Relaxed structures from a DFT study of O at the Σ11 (113)[1-10] symmetric tilt grain boundary in fcc Cu

They can include metastable forms and reference structures, such as a clean host or a free molecule. Learned potentials proposed many of the starting structures, and made any amorphous part.

A periodic cell (Cu176O), relaxed in r2SCAN with the first 24 atoms held:
177
Lattice="5.0567 -8.3857 0 5.0567 8.3857 0 0 0 24.0057" pbc="T T T"
Cu 5.689 -6.271 0
Cu 1.896 -2.078 0
Cu 4.424 -2.078 0
Cu 6.953 -2.078 0
Cu 3.16 2.115 0
Cu 5.689 2.115 0
Cu 8.217 2.115 0
Cu 4.424 6.308 0
Cu 3.16 -3.997 1.195
Cu 5.689 -3.997 1.195
Cu 1.896 0.196 1.195
Cu 4.425 0.196 1.195
Cu 6.953 0.196 1.195
Cu 9.481 0.196 1.195
Cu 3.16 4.389 1.195
Cu 5.689 4.389 1.195
Cu 3.16 -3.997 22.811
Cu 5.689 -3.997 22.811
Cu 1.896 0.196 22.811
Cu 4.425 0.196 22.811
Cu 6.953 0.196 22.811
Cu 9.481 0.196 22.811
Cu 3.16 4.389 22.811
Cu 5.689 4.389 22.811
Cu 4.425 -5.913 2.198
Cu 3.162 -1.721 2.199
Cu 5.691 -1.72 2.198
Cu 8.218 -1.72 2.198
Cu 1.897 2.474 2.2
Cu 4.425 2.473 2.199
Cu 6.954 2.472 2.198
Cu 5.69 6.665 2.199
Cu 4.429 -3.621 3.322
Cu 6.955 -3.619 3.321
Cu 0.635 0.573 3.321
Cu 3.163 0.573 3.322
Cu 5.691 0.573 3.32
Cu 8.22 0.572 3.32
Cu 4.425 4.765 3.322
Cu 6.955 4.765 3.321
Cu 5.694 -5.53 4.366
Cu 1.901 -1.336 4.364
Cu 4.43 -1.337 4.363
Cu 6.958 -1.338 4.366
Cu 3.164 2.856 4.366
Cu 5.692 2.856 4.363
Cu 8.221 2.855 4.362
Cu 4.429 7.049 4.363
Cu 3.169 -3.236 5.459
Cu 5.696 -3.235 5.463
Cu 1.903 0.958 5.464
Cu 4.432 0.956 5.46
Cu 6.96 0.957 5.457
Cu 9.489 0.957 5.461
Cu 3.165 5.15 5.464
Cu 5.694 5.15 5.459
Cu 4.434 -5.143 6.517
Cu 6.963 -5.139 6.521
Cu 0.641 -0.951 6.516
Cu 3.171 -0.952 6.514
Cu 5.697 -0.949 6.515
Cu 8.228 -0.949 6.516
Cu 4.434 3.243 6.516
Cu 6.963 3.244 6.511
Cu 5.696 -7.043 7.612
Cu 4.437 -2.852 7.613
Cu 1.908 -2.85 7.605
Cu 6.965 -2.844 7.621
Cu 3.18 1.342 7.611
Cu 5.705 1.345 7.609
Cu 8.225 1.346 7.61
Cu 4.436 5.535 7.613
Cu 3.171 -4.761 8.656
Cu 5.696 -4.751 8.667
Cu 1.911 -0.571 8.658
Cu 4.447 -0.571 8.655
Cu 6.966 -0.565 8.658
Cu 9.486 -0.568 8.655
Cu 3.181 3.635 8.666
Cu 5.707 3.625 8.656
Cu 1.914 1.752 9.723
Cu 4.43 -6.655 9.781
Cu 3.173 -2.489 9.78
Cu 5.701 -2.462 9.79
Cu 8.234 -2.459 9.79
Cu 4.449 1.729 9.78
Cu 6.968 1.72 9.784
Cu 5.707 5.898 9.78
Cu 0.577 -0.245 10.747
Cu 3.246 -0.248 10.747
Cu 4.426 -4.377 10.8
Cu 6.968 -4.36 10.795
Cu 5.72 -0.196 10.803
Cu 8.218 -0.192 10.803
Cu 4.454 4.008 10.799
Cu 6.969 3.975 10.796
Cu 5.64 -6.169 12.005
Cu 1.914 -2.224 12.004
Cu 4.451 -2.127 12.004
Cu 6.971 -2.108 12.003
O 1.911 0.664 12.003
Cu 5.722 2.073 12.003
Cu 8.222 2.075 12.003
Cu 3.244 2.213 12.002
Cu 4.434 6.26 12.003
Cu 4.43 -4.376 13.207
Cu 6.972 -4.359 13.211
Cu 5.719 -0.194 13.203
Cu 8.217 -0.193 13.202
Cu 4.459 4.007 13.207
Cu 6.973 3.976 13.211
Cu 0.575 -0.246 13.26
Cu 3.244 -0.249 13.261
Cu 4.43 -6.655 14.227
Cu 3.176 -2.49 14.228
Cu 5.706 -2.46 14.216
Cu 8.239 -2.46 14.215
Cu 4.448 1.728 14.225
Cu 6.967 1.72 14.222
Cu 5.71 5.898 14.228
Cu 1.911 1.752 14.284
Cu 5.696 -4.75 15.34
Cu 1.91 -0.572 15.348
Cu 6.967 -0.564 15.347
Cu 3.182 3.635 15.339
Cu 3.171 -4.76 15.351
Cu 4.448 -0.569 15.352
Cu 9.486 -0.569 15.352
Cu 5.708 3.625 15.351
Cu 5.695 -7.043 16.395
Cu 4.439 -2.851 16.393
Cu 1.909 -2.85 16.401
Cu 6.966 -2.843 16.384
Cu 3.179 1.342 16.394
Cu 5.704 1.345 16.396
Cu 8.225 1.345 16.395
Cu 4.436 5.534 16.394
Cu 4.435 -5.143 17.49
Cu 6.964 -5.138 17.485
Cu 0.641 -0.952 17.491
Cu 3.171 -0.951 17.492
Cu 5.698 -0.949 17.49
Cu 8.228 -0.949 17.49
Cu 4.435 3.242 17.49
Cu 6.964 3.243 17.496
Cu 3.169 -3.236 18.547
Cu 5.698 -3.235 18.543
Cu 1.903 0.958 18.542
Cu 4.431 0.956 18.545
Cu 6.96 0.956 18.548
Cu 9.488 0.957 18.544
Cu 3.166 5.15 18.542
Cu 5.694 5.149 18.547
Cu 5.695 -5.529 19.64
Cu 1.901 -1.337 19.642
Cu 4.43 -1.338 19.644
Cu 6.958 -1.338 19.64
Cu 3.165 2.856 19.639
Cu 5.693 2.855 19.643
Cu 8.223 2.855 19.644
Cu 4.429 7.048 19.644
Cu 4.429 -3.621 20.684
Cu 6.955 -3.621 20.686
Cu 0.634 0.573 20.684
Cu 3.162 0.572 20.684
Cu 5.691 0.571 20.685
Cu 8.22 0.572 20.685
Cu 4.425 4.765 20.684
Cu 6.955 4.765 20.685
Cu 4.426 -5.913 21.807
Cu 3.161 -1.72 21.807
Cu 5.69 -1.72 21.808
Cu 8.217 -1.72 21.807
Cu 1.897 2.472 21.805
Cu 4.425 2.472 21.807
Cu 6.954 2.472 21.808
Cu 5.689 6.666 21.807

A periodic cell (Cu176O), relaxed in r2SCAN with the first 24 atoms held:
177
Lattice="5.0567 -8.3857 0 5.0567 8.3857 0 0 0 24.0057" pbc="T T T"
Cu 5.689 -6.271 0
Cu 1.896 -2.078 0
Cu 4.424 -2.078 0
Cu 6.953 -2.078 0
Cu 3.16 2.115 0
Cu 5.689 2.115 0
Cu 8.217 2.115 0
Cu 4.424 6.308 0
Cu 3.16 -3.997 1.195
Cu 5.689 -3.997 1.195
Cu 1.896 0.196 1.195
Cu 4.425 0.196 1.195
Cu 6.953 0.196 1.195
Cu 9.481 0.196 1.195
Cu 3.16 4.389 1.195
Cu 5.689 4.389 1.195
Cu 3.16 -3.997 22.811
Cu 5.689 -3.997 22.811
Cu 1.896 0.196 22.811
Cu 4.425 0.196 22.811
Cu 6.953 0.196 22.811
Cu 9.481 0.196 22.811
Cu 3.16 4.389 22.811
Cu 5.689 4.389 22.811
Cu 4.428 -5.914 2.198
Cu 3.162 -1.72 2.197
Cu 5.69 -1.72 2.198
Cu 8.218 -1.72 2.197
Cu 1.898 2.471 2.198
Cu 4.427 2.472 2.196
Cu 6.955 2.472 2.196
Cu 5.69 6.665 2.198
Cu 4.43 -3.62 3.32
Cu 6.956 -3.62 3.321
Cu 0.636 0.571 3.321
Cu 3.166 0.573 3.321
Cu 5.692 0.571 3.318
Cu 8.219 0.573 3.32
Cu 4.426 4.765 3.318
Cu 6.959 4.764 3.318
Cu 5.696 -5.529 4.365
Cu 1.903 -1.338 4.361
Cu 4.431 -1.337 4.364
Cu 6.957 -1.337 4.364
Cu 3.166 2.855 4.36
Cu 5.696 2.853 4.358
Cu 8.226 2.856 4.36
Cu 4.428 7.048 4.362
Cu 5.699 5.149 5.448
Cu 3.173 -3.236 5.46
Cu 5.698 -3.234 5.465
Cu 1.907 0.958 5.458
Cu 4.436 0.955 5.458
Cu 6.958 0.954 5.459
Cu 9.489 0.958 5.458
Cu 3.167 5.15 5.459
Cu 4.438 -5.14 6.516
Cu 6.966 -5.14 6.515
Cu 5.7 -0.95 6.522
Cu 0.644 -0.947 6.504
Cu 3.175 -0.95 6.514
Cu 8.226 -0.948 6.514
Cu 4.437 3.241 6.504
Cu 6.965 3.241 6.505
Cu 5.703 -7.039 7.605
Cu 1.908 -2.851 7.595
Cu 4.441 -2.848 7.621
Cu 6.97 -2.848 7.62
Cu 3.178 1.344 7.605
Cu 5.703 1.343 7.616
Cu 8.227 1.345 7.605
Cu 4.444 5.535 7.594
Cu 3.16 -4.761 8.645
Cu 1.909 -0.572 8.643
Cu 9.502 -0.571 8.642
Cu 3.196 3.623 8.644
Cu 5.705 3.616 8.641
Cu 5.709 -4.76 8.664
Cu 4.437 -0.56 8.665
Cu 6.973 -0.56 8.664
Cu 4.439 -6.683 9.766
Cu 3.155 -2.44 9.773
Cu 5.71 -2.448 9.781
Cu 8.263 -2.441 9.774
Cu 1.918 1.7 9.766
Cu 4.442 1.719 9.787
Cu 6.972 1.721 9.787
Cu 5.71 5.886 9.759
Cu 4.309 -4.343 10.725
Cu 7.111 -4.346 10.727
Cu 0.651 -0.293 10.778
Cu 3.156 -0.186 10.801
Cu 5.707 -0.189 10.801
Cu 8.257 -0.185 10.8
Cu 4.48 3.983 10.797
Cu 6.942 3.984 10.797
Cu 5.709 -6.643 12.004
O 5.708 -4.72 12.003
Cu 1.924 -2.16 12.003
Cu 4.427 -2.027 12.003
Cu 6.998 -2.032 12.002
Cu 3.225 2.043 12.003
Cu 8.197 2.046 12.003
Cu 5.712 2.07 12.003
Cu 4.447 6.224 12.003
Cu 0.66 -0.293 13.229
Cu 3.165 -0.185 13.206
Cu 5.715 -0.19 13.204
Cu 8.267 -0.185 13.205
Cu 4.474 3.983 13.209
Cu 6.936 3.984 13.208
Cu 4.303 -4.343 13.277
Cu 7.106 -4.347 13.281
Cu 4.445 -6.684 14.241
Cu 3.153 -2.44 14.233
Cu 5.706 -2.449 14.225
Cu 8.26 -2.441 14.231
Cu 1.922 1.7 14.241
Cu 4.447 1.72 14.219
Cu 6.977 1.72 14.218
Cu 5.707 5.886 14.247
Cu 5.705 -4.76 15.342
Cu 4.441 -0.559 15.343
Cu 6.977 -0.56 15.341
Cu 3.16 -4.761 15.361
Cu 1.913 -0.571 15.365
Cu 9.505 -0.571 15.364
Cu 3.195 3.624 15.361
Cu 5.705 3.617 15.365
Cu 5.706 -7.039 16.4
Cu 1.907 -2.851 16.412
Cu 4.438 -2.848 16.385
Cu 6.968 -2.848 16.384
Cu 3.182 1.345 16.401
Cu 5.706 1.344 16.389
Cu 8.229 1.344 16.4
Cu 4.442 5.535 16.411
Cu 4.437 -5.141 17.491
Cu 6.965 -5.14 17.491
Cu 5.703 -0.95 17.484
Cu 0.646 -0.948 17.503
Cu 3.177 -0.949 17.493
Cu 8.228 -0.95 17.491
Cu 4.437 3.241 17.501
Cu 6.966 3.24 17.501
Cu 3.173 -3.236 18.546
Cu 5.698 -3.233 18.541
Cu 1.908 0.958 18.548
Cu 4.438 0.955 18.548
Cu 6.96 0.955 18.547
Cu 9.489 0.957 18.547
Cu 3.166 5.15 18.545
Cu 5.698 5.148 18.557
Cu 5.695 -5.53 19.641
Cu 1.906 -1.338 19.645
Cu 4.434 -1.337 19.643
Cu 6.96 -1.338 19.642
Cu 3.166 2.855 19.645
Cu 5.696 2.854 19.647
Cu 8.225 2.856 19.646
Cu 4.43 7.047 19.645
Cu 4.429 -3.62 20.685
Cu 6.955 -3.621 20.685
Cu 0.635 0.57 20.684
Cu 3.166 0.572 20.686
Cu 5.693 0.571 20.689
Cu 8.219 0.573 20.686
Cu 4.426 4.764 20.687
Cu 6.959 4.764 20.687
Cu 4.426 -5.913 21.808
Cu 3.163 -1.72 21.808
Cu 5.691 -1.72 21.808
Cu 8.219 -1.72 21.808
Cu 1.897 2.472 21.807
Cu 4.425 2.473 21.809
Cu 6.954 2.472 21.809
Cu 5.691 6.665 21.808

A periodic cell (Cu176O), relaxed in r2SCAN with the first 24 atoms held:
177
Lattice="5.0567 -8.3857 0 5.0567 8.3857 0 0 0 24.0057" pbc="T T T"
Cu 5.689 -6.271 0
Cu 1.896 -2.078 0
Cu 4.424 -2.078 0
Cu 6.953 -2.078 0
Cu 3.16 2.115 0
Cu 5.689 2.115 0
Cu 8.217 2.115 0
Cu 4.424 6.308 0
Cu 3.16 -3.997 1.195
Cu 5.689 -3.997 1.195
Cu 1.896 0.196 1.195
Cu 4.425 0.196 1.195
Cu 6.953 0.196 1.195
Cu 9.481 0.196 1.195
Cu 3.16 4.389 1.195
Cu 5.689 4.389 1.195
Cu 3.16 -3.997 22.811
Cu 5.689 -3.997 22.811
Cu 1.896 0.196 22.811
Cu 4.425 0.196 22.811
Cu 6.953 0.196 22.811
Cu 9.481 0.196 22.811
Cu 3.16 4.389 22.811
Cu 5.689 4.389 22.811
Cu 4.427 -5.91 2.196
Cu 3.164 -1.718 2.198
Cu 5.691 -1.717 2.195
Cu 8.217 -1.718 2.198
Cu 1.899 2.475 2.196
Cu 4.427 2.475 2.194
Cu 6.956 2.474 2.194
Cu 5.691 6.669 2.197
Cu 4.431 -3.613 3.32
Cu 6.956 -3.613 3.321
Cu 0.636 0.582 3.317
Cu 3.166 0.578 3.316
Cu 5.693 0.576 3.317
Cu 8.222 0.578 3.317
Cu 4.428 4.772 3.316
Cu 6.958 4.772 3.315
Cu 5.697 -5.518 4.362
Cu 1.905 -1.326 4.358
Cu 4.434 -1.328 4.361
Cu 6.959 -1.329 4.362
Cu 3.167 2.866 4.357
Cu 5.698 2.864 4.351
Cu 8.228 2.866 4.357
Cu 4.432 7.059 4.358
Cu 4.436 0.969 5.45
Cu 5.701 5.163 5.448
Cu 3.173 -3.223 5.453
Cu 5.701 -3.218 5.463
Cu 1.91 0.968 5.451
Cu 6.964 0.97 5.45
Cu 9.491 0.969 5.453
Cu 3.172 5.163 5.452
Cu 4.435 -5.125 6.513
Cu 6.974 -5.126 6.511
Cu 0.647 -0.937 6.506
Cu 3.18 -0.937 6.51
Cu 5.704 -0.928 6.517
Cu 8.227 -0.936 6.51
Cu 4.443 3.257 6.499
Cu 6.964 3.258 6.5
Cu 5.706 -7.032 7.592
Cu 1.912 -2.834 7.596
Cu 4.436 -2.821 7.619
Cu 6.977 -2.821 7.619
Cu 3.189 1.353 7.592
Cu 5.704 1.358 7.604
Cu 8.22 1.356 7.594
Cu 4.446 5.552 7.596
Cu 3.153 -4.741 8.65
Cu 5.708 -4.699 8.606
Cu 1.915 -0.561 8.65
Cu 9.501 -0.559 8.65
Cu 3.205 3.643 8.646
Cu 5.707 3.636 8.64
Cu 4.446 -0.546 8.669
Cu 6.966 -0.544 8.668
Cu 4.348 -6.732 9.74
Cu 2.009 1.652 9.736
Cu 3.154 -2.424 9.769
Cu 5.71 -2.431 9.809
Cu 8.267 -2.426 9.771
Cu 4.464 1.729 9.791
Cu 6.952 1.731 9.792
Cu 5.711 5.922 9.765
O 5.708 -5.496 10.506
Cu 0.649 -0.241 10.815
Cu 3.187 -0.198 10.823
Cu 5.706 -0.183 10.822
Cu 8.225 -0.197 10.822
Cu 4.497 3.999 10.795
Cu 6.92 4.002 10.796
Cu 7.17 -4.25 10.858
Cu 4.245 -4.248 10.867
Cu 1.928 -2.137 12.004
Cu 4.451 -2.076 12.035
Cu 6.981 -2.08 12.032
Cu 3.224 2.063 12.034
Cu 5.715 2.073 12.016
Cu 8.206 2.063 12.035
Cu 4.452 6.247 12.004
Cu 5.714 -6.441 12.203
Cu 0.666 -0.257 13.237
Cu 3.18 -0.197 13.216
Cu 5.723 -0.193 13.217
Cu 8.265 -0.197 13.215
Cu 4.444 3.985 13.196
Cu 6.986 3.985 13.197
Cu 4.448 -4.399 13.257
Cu 6.983 -4.4 13.253
Cu 3.178 -2.475 14.224
Cu 5.715 -2.477 14.224
Cu 8.25 -2.475 14.223
Cu 4.456 1.713 14.232
Cu 6.979 1.713 14.231
Cu 5.714 5.883 14.224
Cu 4.442 -6.688 14.269
Cu 1.937 1.698 14.269
Cu 4.447 -0.578 15.343
Cu 6.981 -0.577 15.343
Cu 5.712 3.613 15.339
Cu 3.172 -4.772 15.357
Cu 5.713 -4.777 15.36
Cu 1.922 -0.591 15.364
Cu 9.507 -0.592 15.365
Cu 3.196 3.615 15.355
Cu 5.709 -7.063 16.417
Cu 1.914 -2.866 16.398
Cu 4.442 -2.86 16.389
Cu 6.975 -2.859 16.39
Cu 3.185 1.329 16.404
Cu 5.71 1.332 16.394
Cu 8.235 1.327 16.403
Cu 4.446 5.52 16.398
Cu 4.438 -5.154 17.491
Cu 6.972 -5.154 17.491
Cu 0.649 -0.966 17.501
Cu 3.18 -0.963 17.497
Cu 5.707 -0.96 17.485
Cu 8.232 -0.964 17.496
Cu 4.445 3.231 17.494
Cu 6.965 3.23 17.494
Cu 3.173 -3.246 18.546
Cu 5.702 -3.245 18.54
Cu 4.439 0.946 18.547
Cu 6.964 0.946 18.547
Cu 3.173 5.14 18.546
Cu 1.911 0.945 18.554
Cu 9.492 0.945 18.554
Cu 5.701 5.138 18.55
Cu 5.698 -5.536 19.641
Cu 1.906 -1.346 19.647
Cu 4.437 -1.346 19.643
Cu 6.96 -1.346 19.643
Cu 3.171 2.848 19.643
Cu 5.698 2.847 19.646
Cu 8.226 2.848 19.643
Cu 4.434 7.04 19.647
Cu 4.431 -3.626 20.684
Cu 6.957 -3.626 20.684
Cu 0.637 0.567 20.689
Cu 3.168 0.566 20.688
Cu 5.695 0.567 20.686
Cu 8.221 0.566 20.688
Cu 4.43 4.759 20.687
Cu 6.959 4.759 20.687
Cu 4.427 -5.915 21.807
Cu 3.163 -1.723 21.808
Cu 5.692 -1.723 21.809
Cu 8.219 -1.723 21.807
Cu 1.898 2.471 21.807
Cu 4.427 2.471 21.808
Cu 6.956 2.47 21.807
Cu 5.691 6.662 21.81

A periodic cell (Cu176O), relaxed in r2SCAN with the first 24 atoms held:
177
Lattice="5.0567 -8.3857 0 5.0567 8.3857 0 0 0 24.0057" pbc="T T T"
Cu 5.689 -6.271 0
Cu 1.896 -2.078 0
Cu 4.424 -2.078 0
Cu 6.953 -2.078 0
Cu 3.16 2.115 0
Cu 5.689 2.115 0
Cu 8.217 2.115 0
Cu 4.424 6.308 0
Cu 3.16 -3.997 1.195
Cu 5.689 -3.997 1.195
Cu 1.896 0.196 1.195
Cu 4.425 0.196 1.195
Cu 6.953 0.196 1.195
Cu 9.481 0.196 1.195
Cu 3.16 4.389 1.195
Cu 5.689 4.389 1.195
Cu 3.16 -3.997 22.811
Cu 5.689 -3.997 22.811
Cu 1.896 0.196 22.811
Cu 4.425 0.196 22.811
Cu 6.953 0.196 22.811
Cu 9.481 0.196 22.811
Cu 3.16 4.389 22.811
Cu 5.689 4.389 22.811
Cu 4.426 -5.909 2.196
Cu 3.162 -1.716 2.196
Cu 5.691 -1.717 2.197
Cu 8.217 -1.716 2.198
Cu 1.897 2.477 2.198
Cu 4.426 2.477 2.196
Cu 6.954 2.476 2.193
Cu 5.689 6.67 2.196
Cu 4.428 -3.61 3.317
Cu 6.956 -3.609 3.321
Cu 0.634 0.583 3.318
Cu 3.163 0.583 3.318
Cu 5.69 0.582 3.317
Cu 8.221 0.582 3.317
Cu 4.426 4.776 3.318
Cu 6.955 4.774 3.315
Cu 5.693 -5.514 4.36
Cu 1.901 -1.322 4.356
Cu 4.431 -1.322 4.36
Cu 6.957 -1.322 4.362
Cu 3.165 2.872 4.36
Cu 5.694 2.869 4.354
Cu 8.222 2.869 4.354
Cu 4.428 7.064 4.36
Cu 3.166 -3.216 5.448
Cu 6.96 0.974 5.449
Cu 5.696 5.17 5.448
Cu 5.697 -3.214 5.46
Cu 1.903 0.981 5.452
Cu 4.428 0.977 5.457
Cu 9.491 0.976 5.457
Cu 3.166 5.173 5.46
Cu 4.432 -5.117 6.502
Cu 6.963 -5.111 6.51
Cu 0.645 -0.923 6.503
Cu 3.166 -0.923 6.502
Cu 5.699 -0.926 6.515
Cu 8.225 -0.926 6.515
Cu 4.437 3.27 6.501
Cu 6.963 3.268 6.5
Cu 5.704 -7.006 7.608
Cu 1.909 -2.822 7.595
Cu 4.428 -2.816 7.594
Cu 6.966 -2.817 7.625
Cu 3.166 1.378 7.608
Cu 5.7 1.372 7.592
Cu 8.226 1.374 7.592
Cu 4.447 5.57 7.595
Cu 3.169 -4.737 8.644
Cu 5.683 -4.722 8.641
Cu 4.425 -0.524 8.642
Cu 9.506 -0.52 8.642
Cu 5.708 3.647 8.644
Cu 3.195 3.662 8.639
Cu 1.909 -0.54 8.654
Cu 6.965 -0.513 8.659
Cu 8.286 -2.362 9.75
Cu 4.417 -6.644 9.761
Cu 3.162 -2.468 9.762
Cu 5.652 -2.362 9.751
Cu 1.907 1.72 9.758
Cu 4.459 1.736 9.755
Cu 6.967 1.753 9.765
Cu 5.721 5.917 9.764
Cu 6.971 -4.081 10.656
Cu 4.403 -4.365 10.791
Cu 0.632 -0.257 10.794
Cu 3.184 -0.261 10.793
Cu 5.691 -0.139 10.812
Cu 8.237 -0.138 10.81
Cu 4.484 4.015 10.788
Cu 6.973 4.012 10.8
O 1.929 2.652 11.552
Cu 1.919 -2.145 12.007
Cu 4.459 -2.144 12.004
Cu 6.974 -2.018 12
Cu 5.805 2.101 12.011
Cu 8.156 2.102 12.01
Cu 4.435 6.237 12.003
Cu 5.385 -6.554 12.098
Cu 3.523 1.82 12.097
Cu 4.417 -4.419 13.21
Cu 6.974 -4.385 13.15
Cu 0.662 -0.296 13.242
Cu 3.186 -0.299 13.242
Cu 5.699 -0.179 13.204
Cu 8.263 -0.182 13.203
Cu 4.479 3.962 13.209
Cu 6.975 3.992 13.216
Cu 3.183 -2.519 14.241
Cu 5.711 -2.493 14.193
Cu 8.238 -2.495 14.192
Cu 1.92 1.66 14.245
Cu 6.977 1.71 14.25
Cu 5.708 5.867 14.239
Cu 4.425 -6.699 14.294
Cu 4.473 1.686 14.296
Cu 5.717 -4.782 15.313
Cu 6.974 -0.588 15.328
Cu 3.171 3.603 15.312
Cu 3.176 -4.786 15.363
Cu 1.918 -0.606 15.365
Cu 4.457 -0.607 15.359
Cu 9.492 -0.607 15.359
Cu 5.712 3.6 15.363
Cu 5.707 -7.069 16.404
Cu 1.913 -2.875 16.404
Cu 4.449 -2.877 16.392
Cu 6.969 -2.867 16.378
Cu 3.178 1.318 16.405
Cu 5.714 1.313 16.42
Cu 8.228 1.313 16.418
Cu 4.432 5.509 16.392
Cu 4.445 -5.162 17.484
Cu 6.966 -5.158 17.476
Cu 0.643 -0.973 17.498
Cu 3.177 -0.972 17.499
Cu 5.709 -0.974 17.495
Cu 8.226 -0.974 17.493
Cu 4.431 3.225 17.483
Cu 6.966 3.222 17.504
Cu 3.173 -3.254 18.547
Cu 5.701 -3.253 18.541
Cu 1.907 0.942 18.55
Cu 3.167 5.133 18.541
Cu 5.696 5.132 18.546
Cu 4.434 0.94 18.551
Cu 6.964 0.936 18.558
Cu 9.493 0.939 18.551
Cu 5.697 -5.541 19.64
Cu 1.903 -1.352 19.646
Cu 4.435 -1.351 19.644
Cu 6.961 -1.352 19.649
Cu 3.166 2.844 19.639
Cu 5.693 2.842 19.642
Cu 8.227 2.842 19.643
Cu 4.429 7.034 19.644
Cu 4.43 -3.63 20.684
Cu 6.957 -3.629 20.684
Cu 0.636 0.563 20.687
Cu 3.165 0.563 20.687
Cu 5.692 0.564 20.689
Cu 8.222 0.564 20.69
Cu 4.427 4.756 20.684
Cu 6.957 4.754 20.686
Cu 4.426 -5.916 21.808
Cu 3.163 -1.725 21.808
Cu 5.69 -1.725 21.81
Cu 8.219 -1.725 21.81
Cu 1.897 2.47 21.806
Cu 4.426 2.47 21.808
Cu 6.954 2.47 21.807
Cu 5.69 6.661 21.808
